Relaxed point defects in AlNbI8 (Cmcm)

Each is one defect in a periodic cell, named by the atoms that it adds and removes. Nearby atoms may have rearranged, and its site needn't be the most stable one. Unless it was free, the lattice is the bulk crystal's, which may come from another functional.

Te in place of one I atom (Al6I47Nb6Te, charge -1), loosely relaxed in r2SCAN+rVV10:
60
Lattice="8.8921 0 -9.2615 4.4461 9.75 9.2615 4.4461 -9.75 9.2615" pbc="T T T"
I 8.946 2.255 -4.889
I 8.955 -2.231 -4.414
Al 8.903 -3.672 -2.355
I 11.353 4.456 -2.355
I 10.9 -5.318 -2.288
I 6.482 0.444 -2.311
I 11.309 0.443 -2.157
I 4.5 -2.597 -0.358
I 8.844 -2.266 -0.284
I 8.828 2.34 0.247
I 13.362 -7.501 0.26
I 4.484 2.588 0.37
I 13.328 2.661 0.401
Nb 13.429 -1.959 2.246
I 2.456 -0.41 2.23
I 11.268 -0.37 2.227
Al 13.296 -6.031 2.315
I 11.248 -4.518 2.304
Nb 4.469 -2.087 2.301
I 6.496 -0.425 2.278
Nb 8.907 7.667 2.316
I 10.922 9.347 2.261
I 6.486 -4.426 2.372
Al 8.863 3.662 2.375
I 6.885 5.328 2.414
I 10.884 5.288 2.378
I 8.857 -7.228 4.292
I 4.48 2.427 4.344
I 13.462 2.482 4.265
I 8.847 2.202 4.412
I 13.347 -2.475 4.946
I 8.88 -2.189 4.905
I 4.436 -2.497 4.965
I 8.935 7.286 5.002
I 11.368 4.418 6.814
I 10.884 -5.282 6.897
I 11.357 0.396 6.876
Nb 13.38 2.065 6.92
I 6.457 4.459 6.935
Al 4.457 6.1 6.909
I 6.897 -9.324 7.01
Nb 8.906 -7.632 6.963
I 6.91 -5.286 6.974
Al 8.896 -3.621 6.958
I 15.381 0.375 7.009
Nb 4.448 2.096 7.036
I 6.422 0.376 7.169
I 4.397 -2.598 8.828
I 13.331 -2.618 8.931
I 4.468 7.466 9.018
I 8.936 -2.252 9.06
I 9.015 2.297 9.475
I 13.296 2.539 9.584
Te 6.395 -0.297 11.421
I 6.411 -4.392 11.532
I 11.343 -0.403 11.56
Al 8.961 3.651 11.583
I 6.948 5.282 11.568
I 8.936 2.23 13.649
I 8.887 -2.191 14.13

Te in place of one I atom (Al6I47Nb6Te, charge +1), relaxed in r2SCAN+rVV10:
60
Lattice="8.8921 0 -9.2615 4.4461 9.75 9.2615 4.4461 -9.75 9.2615" pbc="T T T"
I 8.995 2.439 -4.869
I 8.852 -2.256 -4.404
I 11.321 0.412 -2.413
I 10.891 -5.277 -2.336
Al 8.865 -3.663 -2.328
I 6.474 0.408 -2.324
I 11.342 4.445 -2.159
I 4.44 -2.468 -0.304
I 8.853 -2.248 -0.256
I 13.248 -7.515 0.222
I 8.896 2.212 0.214
I 13.381 2.418 0.317
I 4.378 2.561 0.307
I 11.337 -0.492 2.149
Al 13.198 -6.065 2.25
I 6.42 -4.435 2.322
Al 8.948 3.64 2.276
I 6.938 5.277 2.322
I 10.924 5.311 2.289
I 10.922 9.329 2.344
I 11.258 -4.359 2.396
Nb 4.43 -2.078 2.361
I 2.42 -0.397 2.399
I 6.423 -0.378 2.373
Nb 8.906 7.652 2.359
Nb 13.33 -2.11 2.64
I 8.933 -7.225 4.242
I 8.989 2.211 4.339
I 13.314 2.569 4.29
I 4.313 2.73 4.251
I 8.903 -2.189 4.884
I 4.446 -2.569 5.043
I 8.91 7.157 5.007
I 13.391 -2.603 5.194
I 6.923 -5.314 6.807
I 6.458 0.434 6.763
I 6.883 -9.336 6.878
Nb 8.907 -7.674 6.902
Al 8.911 -3.645 6.924
I 15.356 0.428 6.933
Nb 4.439 2.1 6.901
I 10.898 -5.296 6.957
I 11.318 0.431 6.986
Nb 13.333 2.102 6.95
I 6.44 4.446 6.962
I 11.323 4.435 6.964
Al 4.445 6.085 6.959
I 13.319 -2.506 8.946
I 4.508 7.612 8.946
I 8.94 -2.24 9.016
I 4.931 -3.03 9.174
I 8.835 2.224 9.49
I 13.37 2.564 9.613
Te 6.304 -4.259 11.23
Al 8.865 3.663 11.548
I 11.338 -0.422 11.636
I 6.878 5.321 11.592
I 6.394 -0.385 11.704
I 8.881 2.221 13.609
I 8.795 -2.408 14.038

Te in place of one I atom (Al6I47Nb6Te, charge +3), relaxed in r2SCAN+rVV10:
60
Lattice="8.8921 0 -9.2615 4.4461 9.75 9.2615 4.4461 -9.75 9.2615" pbc="T T T"
I 8.988 2.26 -4.662
I 8.881 -2.083 -4.37
I 10.829 -5.359 -2.601
Al 8.871 -3.662 -2.424
I 6.371 0.42 -2.212
I 11.341 0.423 -2.2
I 11.494 4.281 -1.838
I 12.883 -2.877 -0.671
I 4.415 -2.674 -0.391
I 8.901 -2.425 -0.234
I 8.924 2.167 0.3
I 13.088 -7.349 0.364
I 4.329 2.611 0.408
I 13.57 2.105 0.603
Nb 13.285 -2.286 1.824
I 6.431 -0.415 2.147
Nb 4.401 -2.075 2.231
I 2.414 -0.365 2.171
I 11.324 -0.636 2.297
I 6.929 5.222 2.326
Al 8.941 3.598 2.385
I 10.933 5.249 2.406
Nb 8.895 7.649 2.36
I 10.861 9.369 2.377
Al 13.279 -6.145 2.52
I 6.403 -4.412 2.46
I 11.502 -4.256 2.925
I 14.97 -0.76 3.514
I 13.158 2.318 4.305
I 4.548 2.415 4.325
I 8.869 -7.15 4.369
I 8.864 2.132 4.434
I 4.329 -2.39 4.922
I 8.764 -2.143 5.019
I 8.873 7.154 5.002
I 11.329 4.425 6.827
Nb 4.387 2.153 6.916
I 6.809 -9.329 7.009
Nb 8.818 -7.665 7.022
I 6.709 -5.283 6.976
Al 8.698 -3.686 6.981
I 6.475 0.313 7.021
Nb 13.266 2.083 7.042
I 10.778 -5.186 7.089
I 11.322 0.336 7.141
I 15.326 0.428 7.097
I 6.486 4.284 7.197
Al 4.59 6.036 7.183
I 13.402 -2.599 8.957
I 4.409 7.545 9.135
I 8.771 -2.294 9.226
I 9.082 2.389 9.471
I 13.336 2.744 9.63
Te 6.421 -0.288 10.001
I 6.337 -4.381 11.613
I 11.317 -0.44 11.612
Al 8.87 3.685 11.625
I 6.847 5.294 11.612
I 8.792 2.119 13.59
I 8.998 -2.603 14.211

Te in place of one I atom (Al6I47Nb6Te, atomic moments summing to 0.6 μB), loosely relaxed in r2SCAN+rVV10:
60
Lattice="8.8921 0 -9.2615 4.4461 9.75 9.2615 4.4461 -9.75 9.2615" pbc="T T T"
I 8.911 2.297 -4.895
I 8.866 -2.25 -4.428
Al 8.855 -3.661 -2.351
I 6.47 0.424 -2.35
I 10.87 -5.282 -2.329
I 11.341 0.362 -2.324
I 11.332 4.419 -2.238
I 4.464 -2.533 -0.346
I 8.866 -2.24 -0.286
I 13.268 -7.501 0.224
I 8.886 2.207 0.233
I 4.43 2.541 0.333
I 13.355 2.47 0.35
Al 13.24 -6.045 2.277
I 6.456 -4.435 2.329
I 11.234 -4.426 2.333
Nb 4.433 -2.089 2.32
I 11.311 -0.504 2.264
I 2.425 -0.407 2.32
I 6.439 -0.405 2.345
Al 8.917 3.634 2.298
I 6.918 5.277 2.327
I 10.905 5.293 2.306
Nb 8.898 7.648 2.33
I 10.91 9.325 2.322
Nb 13.426 -2.115 2.403
I 8.887 -7.221 4.255
I 4.386 2.598 4.28
I 13.292 2.566 4.264
I 8.922 2.223 4.371
I 8.89 -2.22 4.898
I 4.422 -2.562 4.982
I 13.408 -2.626 5.029
I 8.918 7.192 4.995
I 6.877 -9.34 6.929
Nb 8.892 -7.664 6.92
I 6.916 -5.315 6.915
I 10.89 -5.303 6.931
I 6.453 0.405 6.886
I 11.325 0.398 6.944
I 15.35 0.426 6.907
Nb 4.437 2.072 6.942
Nb 13.326 2.093 6.923
I 11.307 4.437 6.927
Al 8.9 -3.65 6.962
I 6.451 4.433 6.966
Al 4.444 6.061 6.95
I 4.611 -2.657 8.948
I 13.324 -2.536 8.919
I 8.926 -2.238 9.041
I 4.454 7.526 8.988
I 8.904 2.236 9.512
I 13.329 2.553 9.586
Te 6.341 -4.336 11.441
I 6.884 5.294 11.549
I 11.335 -0.416 11.623
Al 8.903 3.671 11.571
I 6.477 -0.36 11.652
I 8.904 2.273 13.657
I 8.885 -2.324 14.103

Te in place of one I atom (Al6I47Nb6Te, charge +2, atomic moments summing to 0.8 μB), loosely relaxed in r2SCAN+rVV10:
60
Lattice="8.8921 0 -9.2615 4.4461 9.75 9.2615 4.4461 -9.75 9.2615" pbc="T T T"
I 9.042 2.24 -4.71
I 8.872 -2.105 -4.386
I 10.812 -5.342 -2.597
Al 8.842 -3.667 -2.424
I 6.367 0.38 -2.222
I 11.288 0.435 -2.154
I 11.44 4.31 -1.952
I 12.916 -2.919 -0.725
I 4.426 -2.652 -0.419
I 8.879 -2.412 -0.254
I 8.862 2.211 0.288
I 13.069 -7.329 0.368
I 4.369 2.593 0.41
I 13.532 2.239 0.593
Nb 13.303 -2.273 1.758
I 2.411 -0.356 2.138
I 6.453 -0.423 2.133
Nb 4.403 -2.06 2.203
I 11.304 -0.589 2.178
I 6.924 5.236 2.336
I 6.415 -4.397 2.407
Al 8.92 3.597 2.392
I 10.91 5.257 2.379
Nb 8.888 7.646 2.358
I 10.851 9.372 2.391
Al 13.333 -6.095 2.513
I 11.551 -4.231 2.955
I 14.901 -0.808 3.64
I 13.113 2.363 4.328
I 8.846 -7.212 4.365
I 8.863 2.133 4.438
I 4.582 2.413 4.419
I 4.351 -2.394 4.88
I 8.783 -2.171 4.982
I 8.875 7.156 5.006
I 11.28 4.447 6.884
Nb 8.821 -7.684 7.026
I 6.768 -5.306 6.983
I 10.815 -5.263 7.035
Al 8.769 -3.7 6.959
Nb 4.385 2.109 7.042
Nb 13.24 2.108 7.028
I 6.791 -9.334 7.05
I 6.432 0.247 7.114
I 15.302 0.446 7.137
I 11.303 0.357 7.157
I 6.486 4.294 7.209
Al 4.558 6.008 7.178
I 13.368 -2.571 8.949
I 4.393 7.547 9.126
I 8.926 -2.34 9.158
I 9.045 2.336 9.528
I 13.349 2.76 9.635
Te 6.363 -0.418 10.135
I 6.403 -4.385 11.487
I 11.312 -0.432 11.645
Al 8.882 3.696 11.637
I 6.854 5.306 11.577
I 8.846 2.173 13.633
I 9.05 -2.558 14.249

One interstitial H atom (Al6HI48Nb6, charge +1), loosely relaxed in r2SCAN+rVV10:
61
Lattice="8.8921 0 -9.2615 4.4461 9.75 9.2615 4.4461 -9.75 9.2615" pbc="T T T"
I 8.913 2.264 -4.826
I 8.88 -2.185 -4.379
I 10.887 -5.276 -2.352
Al 8.887 -3.633 -2.331
I 6.446 0.414 -2.257
I 11.306 0.402 -2.294
I 11.259 4.393 -2.151
I 4.444 -2.557 -0.363
I 8.894 -2.259 -0.227
I 13.312 -7.484 0.263
I 8.901 2.185 0.327
I 13.407 2.507 0.35
I 4.396 2.552 0.377
Nb 13.368 -2.154 2.029
Al 13.348 -6.125 2.349
I 6.413 -4.462 2.295
Nb 4.442 -2.089 2.29
I 11.382 -0.477 2.298
I 2.43 -0.408 2.306
I 6.459 -0.415 2.32
I 10.889 5.306 2.34
Nb 8.876 7.662 2.349
I 10.875 9.355 2.332
I 11.422 -4.368 2.394
Al 8.903 3.647 2.371
I 6.893 5.287 2.351
I 8.899 -7.19 4.319
I 13.361 2.428 4.326
I 4.339 2.608 4.302
I 8.924 2.236 4.445
I 4.45 -2.569 4.949
I 8.941 -2.257 4.882
I 13.532 -2.45 5.006
H 15.285 -2.394 5.031
I 8.898 7.204 5.01
I 6.86 -9.339 6.948
I 6.881 -5.293 6.949
I 6.455 0.404 6.855
Nb 4.436 2.068 6.946
I 6.397 4.484 6.92
I 11.346 4.455 6.913
Nb 8.881 -7.665 6.979
I 10.901 -5.317 7.02
Al 8.902 -3.678 6.954
Nb 13.327 2.12 7.023
I 11.33 0.43 7.086
I 15.367 0.47 7.137
Al 4.35 6.023 7.078
I 4.403 -2.549 8.71
I 13.318 -2.542 8.944
I 8.913 -2.239 9.01
I 4.43 7.534 9.057
I 8.834 2.225 9.513
I 13.342 2.671 9.671
I 6.481 -0.477 11.433
I 6.418 -4.41 11.464
I 11.29 -0.425 11.642
Al 8.854 3.649 11.586
I 6.87 5.308 11.565
I 8.849 2.229 13.659
I 8.614 -2.32 14.185

One interstitial H atom (Al6HI48Nb6, charge -1, atomic moments summing to 1.8 μB), loosely relaxed in r2SCAN+rVV10:
61
Lattice="8.8921 0 -9.2615 4.4461 9.75 9.2615 4.4461 -9.75 9.2615" pbc="T T T"
I 8.871 2.276 -4.876
I 8.89 -2.263 -4.371
I 6.436 0.429 -2.356
Al 8.873 -3.625 -2.264
I 11.272 0.472 -2.294
I 11.311 4.433 -2.262
I 10.878 -5.266 -2.242
I 4.411 -2.498 -0.357
I 8.863 -2.187 -0.217
I 13.313 -7.507 0.25
I 8.851 2.274 0.279
I 4.454 2.555 0.326
I 13.317 2.482 0.465
H 12.349 1.08 1.237
Al 13.311 -6.068 2.308
I 6.455 -4.42 2.285
I 11.308 -4.439 2.301
Nb 13.427 -2.228 2.319
Nb 4.427 -2.104 2.338
I 11.376 -0.321 2.3
Al 8.846 3.691 2.343
I 6.843 5.331 2.315
I 10.851 5.331 2.343
I 2.453 -0.345 2.393
I 6.4 -0.346 2.37
Nb 8.846 7.68 2.368
I 10.862 9.354 2.423
I 4.431 2.505 4.185
I 8.855 -7.165 4.264
I 13.338 2.653 4.306
I 8.838 2.326 4.438
I 8.89 -2.205 4.852
I 4.429 -2.583 5
I 13.302 -2.552 5.027
I 8.828 7.174 5.026
Nb 4.427 2.144 6.83
I 6.86 -9.304 6.935
Nb 8.879 -7.627 6.932
I 10.885 -5.281 6.912
Al 8.896 -3.619 6.924
I 15.336 0.437 6.875
I 6.454 0.466 6.946
I 11.31 0.459 6.899
Nb 13.333 2.127 6.939
I 6.892 -5.263 6.952
I 11.325 4.473 7.022
Al 4.384 6.117 7.024
I 6.356 4.426 7.122
I 4.446 -2.507 8.883
I 13.32 -2.477 8.956
I 8.896 -2.216 9
I 4.383 7.559 9.071
I 8.907 2.251 9.521
I 13.343 2.496 9.622
I 6.475 -4.474 11.562
I 11.276 -0.396 11.638
Al 8.898 3.697 11.574
I 6.866 5.3 11.561
I 6.497 -0.387 11.657
I 8.912 2.317 13.672
I 8.877 -2.289 14.183

One interstitial H atom (Al6HI48Nb6, atomic moments summing to 0.9 μB), loosely relaxed in r2SCAN+rVV10:
61
Lattice="8.8921 0 -9.2615 4.4461 9.75 9.2615 4.4461 -9.75 9.2615" pbc="T T T"
I 8.924 2.243 -4.842
I 8.866 -2.2 -4.38
I 10.875 -5.282 -2.343
Al 8.872 -3.642 -2.326
I 6.451 0.414 -2.268
I 11.341 0.377 -2.251
I 11.252 4.434 -2.196
I 4.439 -2.551 -0.362
I 8.873 -2.27 -0.232
I 13.326 -7.497 0.264
I 8.885 2.204 0.316
I 4.415 2.545 0.371
I 13.379 2.552 0.37
Nb 13.36 -2.174 2.029
Al 13.356 -6.114 2.345
I 6.424 -4.459 2.295
Nb 4.44 -2.089 2.301
I 11.336 -0.484 2.296
I 2.431 -0.404 2.307
I 6.449 -0.407 2.315
I 10.883 5.302 2.341
I 10.87 9.35 2.325
I 11.405 -4.406 2.398
Al 8.895 3.64 2.374
I 6.889 5.289 2.358
Nb 8.867 7.662 2.353
I 8.896 -7.196 4.313
I 13.357 2.419 4.326
I 4.368 2.592 4.298
I 8.896 2.24 4.452
I 4.442 -2.569 4.94
I 8.939 -2.273 4.879
I 13.56 -2.401 5.047
I 8.901 7.21 5.015
H 15.237 -2.386 5.067
I 6.411 0.37 6.935
I 11.335 4.443 6.908
I 6.427 4.494 6.92
I 6.861 -9.338 6.955
Nb 8.883 -7.665 6.975
I 6.892 -5.302 6.959
I 10.913 -5.327 6.991
Al 8.913 -3.682 6.95
Nb 4.432 2.104 6.968
Nb 13.33 2.12 7.006
I 11.326 0.433 7.067
I 15.368 0.462 7.118
Al 4.374 6.023 7.057
I 4.407 -2.488 8.657
I 13.302 -2.541 8.957
I 8.937 -2.26 9.006
I 4.434 7.523 9.056
I 8.856 2.264 9.488
I 13.33 2.65 9.669
I 6.515 -0.484 11.431
I 6.435 -4.428 11.493
I 11.282 -0.424 11.642
Al 8.86 3.655 11.573
I 6.863 5.301 11.561
I 8.868 2.243 13.651
I 8.66 -2.302 14.191
